Relaxed structures from a DFT study of Ge on Ga's site at the threading edge (a-type) dislocation in GaN (P63mc)

They can include metastable forms and reference structures, such as a clean host or a free molecule. Learned potentials proposed many of the starting structures, and made any amorphous part.

The defect in the dipole's cell (Ga339GeN340, charge +1), relaxed in r2SCAN:
680
Lattice="27.1054 0 -0.0001 1.511 27.6512 -0.0001 0 0 10.3674" pbc="T T T"
Ga 16.186 1.615 0.001
Ga 19.52 1.557 0.003
Ga 22.862 1.606 0.001
Ga 12.816 1.772 0.001
Ga 26.251 1.757 0.001
Ga 2.557 1.936 0
Ga 9.425 1.948 0
Ga 4.122 4.736 0
Ga 7.866 4.754 0
Ga 17.973 9.808 0
Ga 21.074 9.773 0
Ga 14.91 9.946 -0.001
Ga 24.166 9.85 0
Ga 19.519 12.542 0.002
Ga 22.58 12.563 0.001
Ga 16.496 12.694 0
Ga 25.589 12.764 -0.001
Ga 21.038 15.252 0.001
Ga 18.052 15.42 0.001
Ga 24.02 15.463 0.001
Ga 15.08 15.666 0.001
Ga 26.979 15.769 0
Ga 12.081 15.865 0.001
Ga 2.895 15.974 0.001
Ga 9.047 16.016 0.001
Ga 5.969 16.056 0
Ga 19.648 18.085 0.002
Ga 22.415 18.102 0.002
Ga 16.738 18.417 0.007
Ga 25.322 18.478 0.006
Ga 13.703 18.606 0.005
Ga 1.268 18.684 0.005
Ga 10.625 18.747 0.003
Ga 4.376 18.796 0.002
Ga 7.507 18.816 0.002
Ga 18.869 21.092 0.01
Ga 23.19 21.114 0.008
Ga 15.58 21.285 0.004
Ga 26.495 21.331 0.004
Ga 12.341 21.447 0.002
Ga 2.652 21.487 0.002
Ga 9.118 21.541 0.001
Ga 5.891 21.557 0.001
Ge 21.031 23.706 0.006
Ga 17.508 23.915 0.019
Ga 24.565 23.933 0.02
Ga 14.142 24.078 0.004
Ga 27.95 24.102 0.004
Ga 4.197 24.243 0.001
Ga 10.808 24.227 0.001
Ga 7.506 24.284 0.001
Ga 19.319 26.5 0.011
Ga 22.747 26.503 0.012
Ga 15.929 26.668 0.006
Ga 26.151 26.672 0.006
Ga 2.446 26.844 0.003
Ga 12.55 26.84 0.003
Ga 5.836 26.993 0
Ga 9.175 26.992 0
N 5.211 7.797 1.949
N 6.78 7.807 1.95
N 17.977 9.816 1.945
N 21.077 9.779 1.944
N 24.17 9.859 1.943
N 14.906 9.956 1.946
N 11.878 10.147 1.944
N 27.21 10.055 1.941
N 3.034 10.378 1.921
N 8.943 10.42 1.922
N 5.988 10.652 1.898
N 19.526 12.561 1.936
N 22.573 12.582 1.936
N 16.504 12.707 1.941
N 25.581 12.777 1.938
N 13.51 12.919 1.944
N 1.435 13.07 1.935
N 10.533 13.139 1.937
N 4.437 13.296 1.927
N 7.526 13.317 1.928
N 21.037 15.294 1.921
N 18.048 15.431 1.933
N 24.021 15.474 1.932
N 15.085 15.688 1.944
N 26.972 15.786 1.94
N 12.089 15.883 1.943
N 2.885 15.993 1.939
N 9.058 16.034 1.94
N 5.969 16.071 1.939
N 19.573 18.112 1.914
N 22.487 18.129 1.914
N 16.695 18.443 1.943
N 25.362 18.5 1.941
N 13.687 18.624 1.947
N 1.283 18.697 1.945
N 4.381 18.803 1.946
N 7.51 18.823 1.946
N 10.624 18.759 1.946
N 18.588 21.153 1.929
N 23.465 21.174 1.928
N 21.031 23.651 1.912
N 19.521 1.53 1.966
N 16.194 1.587 1.966
N 22.856 1.573 1.965
N 12.819 1.745 1.966
N 26.249 1.725 1.965
N 2.559 1.909 1.967
N 9.423 1.924 1.968
N 5.995 2.086 1.974
N 17.882 4.278 1.96
N 21.164 4.263 1.959
N 24.471 4.333 1.96
N 14.587 4.37 1.961
N 0.73 4.494 1.962
N 11.243 4.535 1.964
N 4.168 4.706 1.971
N 7.818 4.726 1.972
N 19.524 7.009 1.953
N 22.733 7.03 1.953
N 16.323 7.074 1.953
N 25.955 7.143 1.953
N 13.121 7.213 1.954
N 2.092 7.36 1.95
N 9.893 7.413 1.952
N 15.494 21.301 1.954
N 26.576 21.343 1.953
N 12.318 21.449 1.954
N 2.676 21.484 1.954
N 9.115 21.538 1.954
N 5.897 21.552 1.954
N 17.508 23.89 1.971
N 24.562 23.905 1.971
N 14.138 24.063 1.964
N 27.954 24.082 1.964
N 4.197 24.223 1.962
N 10.81 24.211 1.962
N 7.507 24.268 1.962
N 19.349 26.462 1.973
N 22.715 26.462 1.972
N 15.942 26.637 1.969
N 26.139 26.636 1.969
N 2.441 26.813 1.966
N 12.556 26.814 1.966
N 5.83 26.966 1.967
N 9.181 26.967 1.968
Ga 19.915 19.93 2.504
Ga 22.142 19.946 2.503
Ga 17.848 0.685 2.595
Ga 21.195 0.684 2.595
Ga 14.468 0.832 2.595
Ga 24.588 0.828 2.595
Ga 0.89 1.002 2.595
Ga 11.083 1.005 2.595
Ga 4.309 1.171 2.592
Ga 7.68 1.173 2.592
Ga 16.216 3.443 2.592
Ga 19.52 3.387 2.593
Ga 22.831 3.427 2.592
Ga 12.88 3.591 2.592
Ga 26.187 3.567 2.592
Ga 2.484 3.752 2.596
Ga 9.498 3.77 2.596
Ga 5.995 3.967 2.597
Ga 17.908 6.126 2.592
Ga 21.135 6.11 2.592
Ga 14.685 6.219 2.591
Ga 24.374 6.178 2.591
Ga 0.53 6.333 2.589
Ga 11.448 6.379 2.59
Ga 3.819 6.532 2.59
Ga 8.174 6.555 2.591
Ga 19.519 8.849 2.593
Ga 16.401 8.918 2.594
Ga 22.65 8.869 2.593
Ga 25.758 8.981 2.594
Ga 13.323 9.059 2.594
Ga 1.701 9.187 2.594
Ga 10.291 9.248 2.594
Ga 4.611 9.554 2.587
Ga 7.378 9.571 2.586
Ga 17.979 11.648 2.593
Ga 21.057 11.607 2.593
Ga 24.132 11.689 2.593
Ga 14.944 11.8 2.593
Ga 27.152 11.896 2.59
Ga 11.946 11.999 2.591
Ga 3.007 12.198 2.589
Ga 8.973 12.242 2.589
Ga 5.988 12.408 2.589
Ga 19.511 14.375 2.591
Ga 22.575 14.396 2.591
Ga 16.498 14.538 2.592
Ga 25.583 14.605 2.59
Ga 13.524 14.766 2.591
Ga 1.438 14.899 2.591
Ga 10.529 14.97 2.591
Ga 4.447 15.099 2.592
Ga 7.507 15.12 2.592
Ga 21.036 17.086 2.578
Ga 18.057 17.245 2.59
Ga 24.014 17.286 2.589
Ga 15.129 17.53 2.593
Ga 26.938 17.617 2.593
Ga 12.114 17.718 2.592
Ga 2.862 17.813 2.593
Ga 5.952 17.891 2.592
Ga 9.052 17.856 2.592
Ga 16.978 20.257 2.592
Ga 25.086 20.307 2.592
Ga 1.119 20.516 2.59
Ga 13.856 20.451 2.589
Ga 4.308 20.628 2.59
Ga 7.504 20.65 2.59
Ga 10.691 20.587 2.59
Ga 19.115 22.903 2.597
Ga 22.947 22.922 2.595
Ga 15.748 23.117 2.594
Ga 26.331 23.154 2.594
Ga 2.566 23.31 2.591
Ga 12.429 23.278 2.591
Ga 5.865 23.383 2.591
Ga 9.143 23.371 2.591
Ga 21.031 25.576 2.587
Ga 17.591 25.727 2.601
Ga 24.48 25.739 2.602
Ga 14.201 25.898 2.595
Ga 27.89 25.913 2.596
Ga 4.169 26.062 2.593
Ga 7.506 26.111 2.592
Ga 10.835 26.052 2.593
N 17.912 6.126 4.545
N 21.128 6.113 4.545
N 14.71 6.216 4.544
N 24.348 6.18 4.543
N 0.448 6.322 4.539
N 11.534 6.364 4.54
N 3.561 6.489 4.519
N 8.438 6.51 4.52
N 19.516 8.842 4.537
N 16.403 8.906 4.537
N 22.643 8.862 4.536
N 13.341 9.042 4.536
N 25.741 8.968 4.534
N 1.662 9.167 4.529
N 10.333 9.223 4.531
N 4.539 9.539 4.499
N 7.453 9.555 4.499
N 17.968 11.632 4.532
N 21.056 11.594 4.531
N 24.14 11.673 4.531
N 14.938 11.783 4.534
N 27.158 11.881 4.531
N 11.943 11.979 4.534
N 3.003 12.193 4.521
N 8.979 12.236 4.522
N 5.989 12.372 4.509
N 19.5 14.349 4.522
N 22.588 14.37 4.522
N 16.493 14.528 4.53
N 25.59 14.597 4.528
N 13.518 14.748 4.536
N 1.443 14.89 4.53
N 10.523 14.959 4.532
N 4.452 15.084 4.526
N 7.5 15.105 4.527
N 21.038 17.013 4.494
N 18.084 17.246 4.518
N 23.991 17.288 4.517
N 15.15 17.52 4.538
N 26.919 17.613 4.536
N 12.122 17.71 4.539
N 2.854 17.808 4.536
N 9.05 17.849 4.537
N 5.948 17.887 4.536
N 20.247 19.857 4.549
N 21.814 19.868 4.548
N 17.139 20.254 4.549
N 24.929 20.307 4.547
N 13.909 20.453 4.55
N 28.173 20.522 4.548
N 4.291 20.635 4.546
N 10.705 20.591 4.547
N 7.502 20.656 4.546
N 17.847 0.694 4.561
N 21.195 0.695 4.561
N 14.473 0.85 4.558
N 24.583 0.851 4.558
N 0.886 1.028 4.559
N 11.087 1.027 4.559
N 4.312 1.203 4.563
N 7.676 1.203 4.563
N 19.519 3.395 4.553
N 22.828 3.44 4.553
N 16.218 3.452 4.553
N 12.89 3.602 4.553
N 26.176 3.583 4.553
N 2.47 3.765 4.56
N 9.513 3.779 4.561
N 5.996 4.026 4.573
N 19.215 22.939 4.555
N 22.852 22.958 4.554
N 15.789 23.13 4.562
N 26.291 23.171 4.561
N 2.551 23.33 4.555
N 12.443 23.293 4.556
N 5.861 23.4 4.552
N 9.146 23.386 4.553
N 21.032 25.572 4.554
N 17.606 25.738 4.566
N 24.465 25.754 4.565
N 14.21 25.918 4.56
N 27.88 25.938 4.559
N 4.168 26.09 4.558
N 7.505 26.133 4.557
N 10.835 26.076 4.558
Ga 4.885 7.715 5.084
Ga 7.111 7.731 5.085
Ga 16.186 1.616 5.185
Ga 19.52 1.558 5.184
Ga 22.862 1.606 5.185
Ga 12.817 1.772 5.184
Ga 26.25 1.756 5.184
Ga 2.557 1.936 5.184
Ga 9.425 1.948 5.184
Ga 5.995 2.122 5.181
Ga 17.881 4.296 5.182
Ga 21.163 4.283 5.182
Ga 14.591 4.388 5.18
Ga 24.467 4.355 5.18
Ga 0.712 4.51 5.177
Ga 11.261 4.547 5.177
Ga 4.122 4.736 5.183
Ga 7.866 4.754 5.184
Ga 19.522 7.015 5.181
Ga 22.72 7.037 5.18
Ga 16.333 7.077 5.18
Ga 25.911 7.146 5.178
Ga 13.166 7.212 5.177
Ga 1.946 7.353 5.178
Ga 10.042 7.403 5.178
Ga 17.973 9.808 5.184
Ga 21.074 9.773 5.184
Ga 14.91 9.946 5.183
Ga 24.166 9.851 5.184
Ga 27.195 10.045 5.182
Ga 11.895 10.133 5.182
Ga 3.013 10.376 5.176
Ga 8.968 10.417 5.176
Ga 5.99 10.575 5.164
Ga 19.519 12.542 5.185
Ga 22.58 12.564 5.185
Ga 16.496 12.694 5.184
Ga 25.589 12.764 5.183
Ga 13.501 12.898 5.183
Ga 1.444 13.058 5.181
Ga 10.527 13.125 5.182
Ga 4.452 13.267 5.18
Ga 7.514 13.287 5.18
Ga 21.038 15.253 5.184
Ga 18.052 15.42 5.185
Ga 24.02 15.463 5.184
Ga 15.079 15.665 5.185
Ga 26.98 15.767 5.184
Ga 12.081 15.864 5.185
Ga 2.895 15.974 5.185
Ga 9.047 16.016 5.185
Ga 5.969 16.056 5.183
Ga 19.648 18.088 5.184
Ga 22.416 18.105 5.184
Ga 16.735 18.414 5.192
Ga 25.326 18.475 5.191
Ga 13.702 18.605 5.188
Ga 1.27 18.683 5.188
Ga 10.624 18.747 5.187
Ga 4.377 18.796 5.186
Ga 7.507 18.816 5.186
Ga 18.852 21.105 5.187
Ga 23.207 21.128 5.185
Ga 15.576 21.285 5.186
Ga 26.499 21.331 5.186
Ga 12.34 21.447 5.185
Ga 2.654 21.488 5.185
Ga 9.118 21.541 5.185
Ga 5.892 21.557 5.185
Ga 21.031 23.696 5.172
Ga 17.524 23.897 5.193
Ga 24.547 23.915 5.193
Ga 14.141 24.078 5.188
Ga 27.95 24.101 5.189
Ga 4.198 24.243 5.185
Ga 10.808 24.227 5.185
Ga 7.506 24.284 5.185
Ga 19.343 26.495 5.182
Ga 22.721 26.497 5.182
Ga 15.935 26.665 5.189
Ga 26.145 26.669 5.189
Ga 2.445 26.843 5.187
Ga 12.551 26.84 5.186
Ga 5.835 26.994 5.184
Ga 9.175 26.992 5.184
N 19.521 1.532 7.149
N 12.82 1.744 7.15
N 26.248 1.724 7.149
N 17.882 4.278 7.143
N 21.164 4.263 7.143
N 24.471 4.333 7.144
N 14.588 4.37 7.145
N 0.729 4.493 7.146
N 11.243 4.534 7.147
N 19.524 7.009 7.136
N 22.733 7.03 7.136
N 16.323 7.074 7.137
N 25.955 7.143 7.137
N 13.121 7.213 7.138
N 2.092 7.36 7.134
N 9.893 7.413 7.135
N 5.211 7.797 7.133
N 6.78 7.807 7.133
N 17.977 9.816 7.129
N 21.077 9.779 7.128
N 24.17 9.858 7.127
N 14.906 9.956 7.13
N 11.878 10.147 7.127
N 27.21 10.055 7.125
N 3.034 10.378 7.105
N 8.943 10.42 7.106
N 5.988 10.652 7.081
N 19.526 12.561 7.12
N 22.573 12.582 7.119
N 16.504 12.707 7.125
N 25.581 12.777 7.122
N 13.51 12.919 7.127
N 1.435 13.07 7.119
N 10.534 13.139 7.12
N 4.437 13.296 7.111
N 7.527 13.317 7.111
N 21.037 15.293 7.104
N 18.048 15.431 7.117
N 24.021 15.473 7.115
N 15.085 15.689 7.128
N 26.971 15.787 7.125
N 12.089 15.883 7.127
N 2.884 15.993 7.123
N 9.058 16.034 7.123
N 5.969 16.071 7.122
N 19.573 18.109 7.097
N 22.487 18.126 7.096
N 16.697 18.446 7.128
N 25.36 18.502 7.127
N 13.687 18.624 7.13
N 1.282 18.698 7.128
N 4.381 18.803 7.129
N 7.51 18.823 7.13
N 10.624 18.759 7.13
N 18.596 21.162 7.121
N 23.457 21.183 7.119
N 15.497 21.302 7.137
N 26.573 21.343 7.136
N 12.319 21.448 7.138
N 2.674 21.484 7.138
N 9.115 21.538 7.138
N 5.897 21.552 7.138
N 21.03 23.641 7.15
N 14.143 24.062 7.15
N 27.949 24.08 7.15
N 4.195 24.223 7.146
N 10.811 24.21 7.147
N 7.507 24.268 7.146
N 2.44 26.812 7.15
N 16.195 1.585 7.151
N 22.854 1.571 7.151
N 2.559 1.908 7.151
N 9.423 1.924 7.152
N 5.995 2.086 7.158
N 4.168 4.706 7.155
N 7.818 4.725 7.156
N 17.529 23.883 7.163
N 24.541 23.897 7.163
N 19.358 26.458 7.159
N 22.706 26.458 7.159
N 15.945 26.635 7.153
N 26.136 26.634 7.153
N 12.557 26.813 7.15
N 5.83 26.966 7.151
N 9.181 26.967 7.151
Ga 19.916 19.928 7.678
Ga 22.141 19.944 7.677
Ga 21.031 25.544 7.747
Ga 17.852 0.68 7.773
Ga 21.191 0.679 7.773
Ga 14.47 0.83 7.777
Ga 24.586 0.826 7.777
Ga 0.889 1.001 7.778
Ga 11.084 1.005 7.778
Ga 4.309 1.171 7.775
Ga 7.68 1.173 7.775
Ga 16.217 3.441 7.775
Ga 19.52 3.386 7.775
Ga 22.831 3.425 7.775
Ga 12.88 3.59 7.775
Ga 26.186 3.566 7.776
Ga 2.484 3.752 7.78
Ga 9.498 3.77 7.779
Ga 5.995 3.967 7.78
Ga 17.908 6.125 7.775
Ga 21.135 6.109 7.775
Ga 14.685 6.218 7.774
Ga 24.374 6.177 7.774
Ga 0.53 6.333 7.773
Ga 11.448 6.379 7.773
Ga 3.819 6.532 7.774
Ga 8.174 6.554 7.775
Ga 19.519 8.849 7.777
Ga 16.401 8.918 7.778
Ga 22.65 8.869 7.777
Ga 25.758 8.981 7.778
Ga 13.323 9.059 7.777
Ga 1.701 9.187 7.778
Ga 10.291 9.248 7.778
Ga 4.611 9.554 7.77
Ga 7.378 9.571 7.77
Ga 17.978 11.648 7.777
Ga 21.057 11.607 7.776
Ga 24.132 11.689 7.776
Ga 14.944 11.8 7.776
Ga 27.153 11.896 7.774
Ga 11.946 11.999 7.774
Ga 3.007 12.199 7.773
Ga 8.973 12.242 7.773
Ga 5.988 12.408 7.772
Ga 19.511 14.375 7.775
Ga 22.575 14.395 7.774
Ga 16.498 14.538 7.775
Ga 25.583 14.605 7.774
Ga 13.524 14.767 7.775
Ga 1.438 14.899 7.774
Ga 10.529 14.97 7.774
Ga 4.446 15.099 7.776
Ga 7.507 15.12 7.775
Ga 21.036 17.085 7.761
Ga 18.057 17.245 7.773
Ga 24.014 17.286 7.772
Ga 15.13 17.532 7.777
Ga 26.937 17.619 7.777
Ga 12.115 17.719 7.776
Ga 2.861 17.813 7.777
Ga 5.952 17.891 7.776
Ga 9.052 17.856 7.776
Ga 16.985 20.263 7.773
Ga 25.079 20.313 7.773
Ga 13.859 20.453 7.772
Ga 28.221 20.518 7.773
Ga 4.307 20.628 7.774
Ga 10.692 20.588 7.774
Ga 7.504 20.65 7.774
Ga 19.18 22.915 7.756
Ga 22.885 22.933 7.756
Ga 15.764 23.118 7.77
Ga 26.316 23.154 7.771
Ga 2.562 23.31 7.774
Ga 12.433 23.278 7.773
Ga 5.865 23.383 7.774
Ga 9.144 23.371 7.774
Ga 17.597 25.722 7.773
Ga 24.473 25.734 7.773
Ga 14.204 25.897 7.777
Ga 27.887 25.912 7.777
Ga 4.168 26.062 7.776
Ga 7.506 26.111 7.775
Ga 10.836 26.052 7.776
N 17.854 0.684 9.743
N 21.188 0.685 9.742
N 14.474 0.849 9.741
N 24.582 0.85 9.741
N 0.885 1.028 9.742
N 11.087 1.027 9.743
N 4.312 1.203 9.746
N 7.676 1.203 9.746
N 16.22 3.45 9.736
N 19.519 3.392 9.737
N 22.826 3.438 9.736
N 12.89 3.602 9.737
N 26.176 3.583 9.736
N 2.469 3.765 9.744
N 9.513 3.779 9.744
N 17.912 6.125 9.729
N 21.128 6.112 9.728
N 14.711 6.215 9.727
N 24.348 6.179 9.727
N 0.447 6.322 9.723
N 11.534 6.364 9.724
N 3.561 6.489 9.703
N 8.438 6.51 9.704
N 19.516 8.842 9.721
N 16.403 8.906 9.721
N 22.643 8.862 9.72
N 13.342 9.042 9.719
N 25.741 8.968 9.718
N 1.662 9.167 9.713
N 10.334 9.223 9.715
N 4.539 9.539 9.683
N 7.454 9.556 9.683
N 17.968 11.632 9.716
N 21.056 11.594 9.715
N 24.14 11.673 9.714
N 14.938 11.783 9.718
N 27.158 11.882 9.715
N 11.943 11.979 9.718
N 3.003 12.194 9.704
N 8.979 12.236 9.705
N 5.989 12.372 9.693
N 19.499 14.349 9.706
N 22.589 14.37 9.705
N 16.493 14.528 9.714
N 25.59 14.597 9.712
N 13.519 14.749 9.72
N 1.443 14.892 9.714
N 10.524 14.96 9.716
N 4.452 15.084 9.71
N 7.5 15.105 9.71
N 21.038 17.011 9.678
N 18.084 17.246 9.702
N 23.99 17.289 9.701
N 15.153 17.523 9.722
N 26.916 17.616 9.719
N 12.123 17.711 9.723
N 2.853 17.808 9.72
N 9.05 17.85 9.721
N 5.948 17.887 9.72
N 20.25 19.852 9.729
N 21.811 19.863 9.728
N 17.151 20.264 9.731
N 24.917 20.318 9.73
N 13.914 20.454 9.733
N 28.169 20.524 9.732
N 4.29 20.635 9.73
N 10.707 20.591 9.731
N 7.502 20.656 9.729
N 15.8 23.129 9.742
N 26.281 23.17 9.741
N 2.549 23.33 9.738
N 12.445 23.293 9.739
N 5.861 23.4 9.736
N 9.146 23.386 9.736
N 17.604 25.738 9.744
N 24.466 25.753 9.743
N 14.21 25.917 9.743
N 27.88 25.938 9.742
N 4.168 26.089 9.742
N 7.505 26.132 9.74
N 10.835 26.076 9.742
N 5.996 4.025 9.756
N 19.301 22.957 9.762
N 22.765 22.973 9.761
N 21.031 25.515 9.765
Ga 4.885 7.715 10.267
Ga 7.111 7.731 10.268
Ga 5.99 10.576 10.348
Ga 5.995 2.122 10.364
Ga 17.882 4.295 10.366
Ga 21.162 4.283 10.366
Ga 14.591 4.387 10.363
Ga 24.466 4.354 10.363
Ga 0.712 4.51 10.361
Ga 11.262 4.547 10.36
Ga 19.522 7.015 10.365
Ga 22.72 7.036 10.364
Ga 16.333 7.077 10.364
Ga 25.911 7.146 10.362
Ga 13.166 7.211 10.361
Ga 1.946 7.353 10.361
Ga 10.042 7.403 10.361
Ga 27.195 10.045 10.366
Ga 11.895 10.133 10.366
Ga 3.013 10.376 10.36
Ga 8.968 10.417 10.36
Ga 13.501 12.899 10.366
Ga 1.444 13.059 10.364
Ga 10.527 13.126 10.365
Ga 4.452 13.267 10.364
Ga 7.514 13.287 10.364
